Relaxed structures: R-3m KHoS2(10-14) on Pbam PbZrO3(100)

3 cells of KHoS2(10-14) on 1 of PbZrO3(100), with [20-2-1] along [001]; the film is strained by −1.6% and −4.9% in the plane and +1.6% along its normal. The learned potential PET-MAD placed the film on the substrate, for up to three pairs of terminations. DFT then relaxed up to 6 Å on each side of the interface, with the rest of the substrate held and the rest of the film rigid, and the same atoms of each slab alone.

The interface (21 Ho, 21 K, 84 O, 28 Pb, 42 S and 28 Zr atoms), relaxed in r2SCAN+rVV10:
224
Lattice="8.193 0 0 0 11.8044 0 0 0 56" pbc="T T F"
O 0.011 1.425 7.13
O 4.096 1.377 7.193
Zr 2.069 1.296 7.745
Zr 6.126 1.264 7.733
Pb 8.155 4.048 7.888
Pb 4.178 4.566 7.948
Pb 8.129 7.485 8.594
O 6.296 2.93 8.711
O 1.898 2.95 8.757
O 2.515 5.718 8.931
O 5.842 5.673 8.91
O 2.061 11.709 9.021
O 6.102 11.785 9.108
O 6.601 8.797 9.214
O 1.728 8.575 9.439
O 0.02 4.567 10.107
Pb 3.655 7.378 10.081
O 4.118 3.993 10.328
Zr 6.157 10.19 10.494
Zr 1.995 10.26 10.514
Zr 2.071 4.438 10.554
Zr 6.132 4.52 10.581
O 4.073 9.98 10.668
Pb 8.167 1.464 10.829
Pb 4.146 1.39 10.87
O 8.188 10.736 10.94
O 6.383 2.796 11.774
O 1.809 2.853 11.826
O 2.296 5.982 11.868
O 2.432 0.032 11.983
O 5.747 0.02 12
O 5.976 5.851 12.04
O 6.354 9.026 12.242
O 1.865 9.049 12.276
O 0 1.11 13.167
Pb 0 10.284 13.222
Pb 4.096 10.354 13.18
O 4.096 1.858 13.31
Zr 2.051 7.371 13.411
Zr 6.142 7.371 13.411
Zr 2.051 1.469 13.511
Zr 6.142 1.469 13.511
O 4.096 7.76 13.613
Pb 0 4.382 13.7
Pb 4.096 4.452 13.743
O 0 7.013 13.755
O 1.786 3.086 14.75
O 6.407 3.086 14.75
O 2.232 0 14.931
O 5.961 0 14.931
O 2.439 5.902 14.931
O 5.754 5.902 14.931
O 1.786 8.718 15.113
O 6.407 8.718 15.113
O 0 4.792 16.107
Pb 4.096 7.352 16.12
O 4.096 4.045 16.25
Pb 0 7.422 16.163
Zr 2.051 10.335 16.352
Zr 6.142 10.335 16.352
Zr 2.051 4.433 16.451
Zr 6.142 4.433 16.451
Pb 0 1.52 16.64
O 4.096 9.947 16.553
Pb 4.096 1.45 16.683
O 0 10.694 16.696
O 1.786 2.816 17.69
O 6.407 2.816 17.69
O 2.439 0 17.872
O 5.754 0 17.872
O 2.232 5.902 17.872
O 5.961 5.902 17.872
O 1.786 8.989 18.053
O 6.407 8.989 18.053
O 0 1.11 19.047
Pb 0 10.284 19.103
Pb 4.096 10.354 19.06
O 4.096 1.858 19.19
Zr 2.051 7.371 19.292
Zr 6.142 7.371 19.292
Zr 2.051 1.469 19.392
Zr 6.142 1.469 19.392
O 4.096 7.76 19.493
Pb 0 4.382 19.581
Pb 4.096 4.452 19.623
O 0 7.013 19.636
O 1.786 3.086 20.63
O 6.407 3.086 20.63
O 2.232 0 20.812
O 5.961 0 20.812
O 2.439 5.902 20.812
O 5.754 5.902 20.812
O 1.786 8.718 20.993
O 6.407 8.718 20.993
O 0 4.792 21.988
Pb 0 7.422 22.043
Pb 4.096 7.352 22
O 4.096 4.045 22.13
Zr 2.051 10.335 22.232
Zr 6.142 10.335 22.232
Zr 2.051 4.433 22.332
Zr 6.142 4.433 22.332
O 4.096 9.947 22.434
Pb 0.051 1.521 22.578
Pb 4.119 1.471 22.61
O 8.19 10.594 22.611
O 6.424 2.792 23.549
O 1.77 2.864 23.643
O 2.073 5.971 23.697
O 6.038 5.975 23.681
O 2.472 0.009 23.752
O 5.74 11.799 23.764
O 1.896 9.036 23.997
O 6.224 9.037 23.983
Pb 4.089 10.373 24.84
O 0.028 1.068 24.886
Pb 0 10.22 24.948
O 4.148 1.882 25.135
Zr 6.108 7.327 25.114
Zr 6.198 1.52 25.244
Zr 2.032 7.314 25.158
Zr 2.111 1.55 25.34
O 4.06 7.464 25.496
O 8.123 7.695 25.485
Pb 0.32 4.334 25.574
O 6.628 2.982 26.6
O 6.033 0.032 26.743
O 1.566 2.887 26.652
O 1.597 6.001 26.699
O 6.277 6.022 26.792
O 2.2 11.798 26.772
O 2.087 8.756 27.031
O 5.962 8.788 27.025
Pb 4.934 4.232 27.058
Pb 8.171 7.239 27.699
Pb 4.132 7.593 27.787
Zr 6.151 10.472 28.048
Zr 1.999 10.418 28.052
O 8.167 10.358 28.42
K 8.171 1.927 28.551
O 4.027 9.97 28.666
S 5.687 3.916 29.992
S 5.918 0.017 30.427
S 5.877 7.809 30.614
K 8.11 5.715 30.72
Ho 4.063 1.939 30.767
Ho 4.132 9.809 30.825
S 2.208 11.77 30.756
S 2.224 3.86 30.947
Ho 4.058 5.861 30.856
S 2.23 7.83 30.927
K 8.121 9.799 30.964
S 4.143 1.911 33.401
K 6.468 3.837 33.483
S 4.153 5.82 33.487
S 4.123 9.823 33.562
K 6.44 11.785 33.603
Ho 2.269 3.866 33.655
Ho 2.312 7.826 33.686
K 6.393 7.826 33.735
Ho 2.279 11.761 33.662
S 0.495 1.906 33.94
S 0.481 5.859 33.902
S 0.49 9.786 33.938
S 2.414 3.873 36.417
S 2.414 7.808 36.417
S 2.414 11.742 36.417
Ho 0.574 1.924 36.645
K 4.669 1.925 36.644
Ho 0.574 5.858 36.645
K 4.669 5.86 36.644
Ho 0.574 9.793 36.645
K 4.669 9.795 36.644
S 6.924 3.913 36.872
S 6.924 7.848 36.872
S 6.924 11.783 36.872
S 0.648 1.905 39.388
S 0.648 5.84 39.388
S 0.648 9.775 39.388
K 2.903 3.893 39.615
Ho 7.001 3.891 39.616
K 2.903 7.827 39.615
Ho 7.001 7.826 39.616
K 2.903 11.762 39.615
Ho 7.001 11.761 39.616
S 5.158 1.946 39.843
S 5.158 5.881 39.843
S 5.158 9.816 39.843
S 7.075 3.873 42.359
S 7.075 7.808 42.359
S 7.075 11.742 42.359
K 1.137 1.925 42.586
Ho 5.235 1.924 42.587
K 1.137 5.86 42.586
Ho 5.235 5.858 42.587
K 1.137 9.795 42.586
Ho 5.235 9.793 42.587
S 3.392 3.913 42.814
S 3.392 7.848 42.814
S 3.392 11.783 42.814
S 5.295 1.933 45.365
S 5.295 5.867 45.365
S 5.295 9.802 45.365
Ho 3.486 3.899 45.585
K 7.519 3.901 45.612
Ho 3.486 7.834 45.585
K 7.519 7.835 45.612
Ho 3.486 11.768 45.585
K 7.519 11.77 45.612
S 1.603 1.933 45.693
S 1.603 5.868 45.693
S 1.603 9.803 45.693
Ho 1.545 1.933 48.346
Ho 1.545 5.868 48.346
Ho 1.545 9.803 48.346
S 3.433 3.901 48.351
S 3.433 7.836 48.351
S 3.433 11.771 48.351
K 5.714 1.934 48.847
S 8.029 3.901 48.795
K 5.714 5.869 48.847
S 8.029 7.836 48.795
K 5.714 9.804 48.847
S 8.029 11.771 48.795

The strained slab of R-3m KHoS2(10-14) alone (21 Ho, 21 K and 42 S atoms), relaxed in r2SCAN+rVV10:
84
Lattice="8.193 0 0 0 11.8044 0 0 0 32" pbc="T T F"
K 0.034 1.92 6.818
K 0.034 5.853 6.808
K 0.036 9.789 6.775
S 5.889 3.886 6.863
S 5.891 7.821 6.863
S 5.89 11.755 6.862
Ho 4.194 1.918 7.334
S 2.324 3.886 7.327
Ho 4.195 5.853 7.335
S 2.324 7.821 7.325
Ho 4.195 9.787 7.336
S 2.324 11.754 7.326
S 4.147 1.917 9.951
K 6.437 3.886 10.049
S 4.147 5.853 9.952
K 6.438 7.823 10.048
S 4.146 9.787 9.952
K 6.438 11.754 10.048
Ho 2.276 3.885 10.076
Ho 2.274 7.82 10.075
Ho 2.274 11.754 10.076
S 0.48 1.919 10.291
S 0.48 5.853 10.292
S 0.48 9.788 10.293
S 2.38 3.873 12.825
S 2.38 7.808 12.825
S 2.38 11.743 12.825
Ho 0.54 1.924 13.052
K 4.635 1.926 13.052
Ho 0.54 5.859 13.052
K 4.635 5.861 13.052
Ho 0.54 9.794 13.052
K 4.635 9.795 13.052
S 6.89 3.914 13.28
S 6.89 7.849 13.28
S 6.89 11.784 13.28
S 0.614 1.906 15.796
S 0.614 5.841 15.796
S 0.614 9.775 15.796
K 2.869 3.893 16.023
Ho 6.967 3.892 16.023
K 2.869 7.828 16.023
Ho 6.967 7.826 16.023
K 2.869 11.763 16.023
Ho 6.967 11.761 16.023
S 5.124 1.946 16.251
S 5.124 5.881 16.251
S 5.124 9.816 16.251
S 7.041 3.873 18.767
S 7.041 7.808 18.767
S 7.041 11.743 18.767
K 1.103 1.926 18.994
Ho 5.201 1.924 18.994
K 1.103 5.861 18.994
Ho 5.201 5.859 18.994
K 1.103 9.795 18.994
Ho 5.201 9.794 18.994
S 3.358 3.914 19.222
S 3.358 7.849 19.222
S 3.358 11.784 19.222
S 5.261 1.933 21.772
S 5.261 5.868 21.772
S 5.261 9.803 21.772
Ho 3.452 3.899 21.993
K 7.485 3.901 22.019
Ho 3.452 7.834 21.993
K 7.485 7.836 22.019
Ho 3.452 11.769 21.993
K 7.485 11.771 22.019
S 1.569 1.934 22.1
S 1.569 5.869 22.1
S 1.569 9.803 22.1
Ho 1.511 1.934 24.754
S 3.399 3.902 24.759
Ho 1.511 5.869 24.754
S 3.399 7.837 24.759
Ho 1.511 9.803 24.754
S 3.399 11.771 24.759
S 7.995 3.902 25.203
S 7.995 7.837 25.203
S 7.995 11.771 25.203
K 5.68 1.935 25.255
K 5.68 5.87 25.255
K 5.68 9.804 25.255
